Relaxed crystal structures

SrFe6Sb (P4/nmm), relaxed in r2SCAN:
{"group": "P4/nmm", "origin": 2, "cell": {"a": 4.864, "c": 12.426}, "sites": [["Sr", "2c", 0.25, 0.25, 0.3902], ["Fe", "2a", 0.75, 0.25, 0], ["Fe", "2c", 0.25, 0.25, 0.0017], ["Fe", "8j", 0.0016, 0.0016, 0.16], ["Sb", "2c", 0.25, 0.25, 0.6645]]}

SrFe6Sb (C2/m), relaxed in r2SCAN:
{"group": "C2/m", "cell": {"a": 8.267, "b": 5.568, "c": 51.053, "beta": 89.91}, "sites": [["Fe", "4i", 0.1247, 0, 0.02], ["Fe", "4i", 0.6249, 0, 0.02], ["Fe", "8j", 0.3748, 0.2499, 0.0201], ["Fe", "4i", 0.3743, 0, 0.0601], ["Fe", "4i", 0.8747, 0, 0.0601], ["Fe", "8j", 0.1245, 0.2502, 0.0601], ["Fe", "4i", 0.1242, 0, 0.1001], ["Fe", "4i", 0.6243, 0, 0.1003], ["Fe", "8j", 0.3742, 0.2499, 0.1002], ["Fe", "4i", 0.3737, 0, 0.1405], ["Fe", "4i", 0.8742, 0, 0.1405], ["Fe", "8j", 0.124, 0.2492, 0.1402], ["Fe", "4i", 0.1242, 0, 0.1803], ["Fe", "4i", 0.623, 0, 0.1797], ["Fe", "8j", 0.3739, 0.2515, 0.1806], ["Fe", "4i", 0.3692, 0, 0.2208], ["Fe", "4i", 0.88, 0, 0.2224], ["Fe", "8j", 0.1235, 0.2703, 0.2191], ["Sb", "4i", 0.1366, 0, 0.2597], ["Sr", "4i", 0.5055, 0, 0.288], ["Sb", "4i", 0.847, 0, 0.3235], ["Sr", "4i", 0.1996, 0, 0.3519], ["Sb", "4i", 0.8475, 0, 0.3814], ["Sr", "4i", 0.5002, 0, 0.4157], ["Sb", "4i", 0.172, 0, 0.4546], ["Sr", "4i", 0.8123, 0, 0.476]]}

SrFe6Sb (P-1), relaxed in r2SCAN:
{"group": "P-1", "cell": {"a": 5.019, "b": 4.832, "c": 55.324, "alpha": 90.72, "beta": 87.81, "gamma": 121.17}, "sites": [["Fe", "2i", 0.039, 0.2489, 0.0104], ["Fe", "2i", 0.5391, 0.249, 0.0104], ["Fe", "2i", 0.117, 0.7468, 0.0313], ["Fe", "2i", 0.6171, 0.7469, 0.0312], ["Fe", "2i", 0.1957, 0.2448, 0.0521], ["Fe", "2i", 0.6955, 0.2447, 0.0521], ["Fe", "2i", 0.2747, 0.7425, 0.0729], ["Fe", "2i", 0.775, 0.743, 0.0729], ["Fe", "2i", 0.3534, 0.2407, 0.0937], ["Fe", "2i", 0.8537, 0.2408, 0.0938], ["Fe", "2i", 0.4335, 0.7385, 0.1145], ["Fe", "2i", 0.9338, 0.7389, 0.1145], ["Fe", "2i", 0.0143, 0.2368, 0.1354], ["Fe", "2i", 0.5139, 0.2367, 0.1353], ["Fe", "2i", 0.0919, 0.7343, 0.1562], ["Fe", "2i", 0.5923, 0.7354, 0.1561], ["Fe", "2i", 0.1723, 0.2335, 0.177], ["Fe", "2i", 0.6692, 0.2325, 0.1767], ["Fe", "2i", 0.248, 0.7338, 0.1981], ["Fe", "2i", 0.7448, 0.7279, 0.1979], ["Fe", "2i", 0.3255, 0.2314, 0.2206], ["Fe", "2i", 0.8208, 0.2273, 0.2175], ["Fe", "2i", 0.4086, 0.7617, 0.2394], ["Fe", "2i", 0.8744, 0.6922, 0.2386], ["Sb", "2i", 0.9639, 0.2175, 0.2625], ["Sr", "2i", 0.591, 0.5136, 0.298], ["Sb", "2i", 0.2374, 0.8336, 0.3307], ["Sr", "2i", 0.8839, 0.1505, 0.358], ["Sb", "2i", 0.2118, 0.8281, 0.3852], ["Sr", "2i", 0.5351, 0.5022, 0.4184], ["Sb", "2i", 0.8536, 0.1691, 0.4544], ["Sr", "2i", 0.1848, 0.8499, 0.4775]]}

SrFe6Sb (P-6m2), relaxed in r2SCAN:
{"group": "P-6m2", "cell": {"a": 5.176, "c": 16.835}, "sites": [["Sr", "1c", "1/3", "2/3", 0], ["Sr", "2i", "2/3", "1/3", 0.2899], ["Sb", "2h", "1/3", "2/3", 0.2037], ["Sb", "1f", "2/3", "1/3", 0.5], ["Fe", "2g", 0, 0, 0.25], ["Fe", "1a", 0, 0, 0], ["Fe", "1b", 0, 0, 0.5], ["Fe", "1e", "2/3", "1/3", 0], ["Fe", "1d", "1/3", "2/3", 0.5], ["Fe", "6n", 0.8336, 0.1664, 0.1226], ["Fe", "6n", 0.1652, 0.8348, 0.3808]]}

SrFe6Sb (C2/m), relaxed in r2SCAN:
{"group": "C2/m", "cell": {"a": 74.111, "b": 4.104, "c": 5.564, "beta": 90.12}, "sites": [["Sr", "4i", 0.0216, 0, 0.1685], ["Sr", "4i", 0.0616, 0, 0.6293], ["Sr", "4i", 0.3972, 0, 0.8748], ["Fe", "4i", 0.1389, 0, 0.3616], ["Fe", "4i", 0.139, 0, 0.8872], ["Fe", "4i", 0.1665, 0, 0.6243], ["Fe", "4i", 0.1671, 0, 0.1245], ["Fe", "4i", 0.1946, 0, 0.3759], ["Fe", "4i", 0.1946, 0, 0.8732], ["Fe", "4i", 0.2223, 0, 0.125], ["Fe", "4i", 0.2223, 0, 0.6246], ["Fe", "4i", 0.25, 0, 0.3747], ["Fe", "4i", 0.25, 0, 0.8753], ["Fe", "4i", 0.2777, 0, 0.1248], ["Fe", "4i", 0.2777, 0, 0.6256], ["Fe", "4i", 0.3052, 0, 0.3754], ["Fe", "4i", 0.3054, 0, 0.8754], ["Fe", "4i", 0.3328, 0, 0.132], ["Fe", "4i", 0.3328, 0, 0.6191], ["Fe", "4i", 0.3579, 0, 0.8757], ["Fe", "4i", 0.363, 0, 0.3758], ["Sb", "4i", 0.1094, 0, 0.6253], ["Sb", "4i", 0.4413, 0, 0.8764], ["Sb", "4i", 0.4847, 0, 0.3424]]}
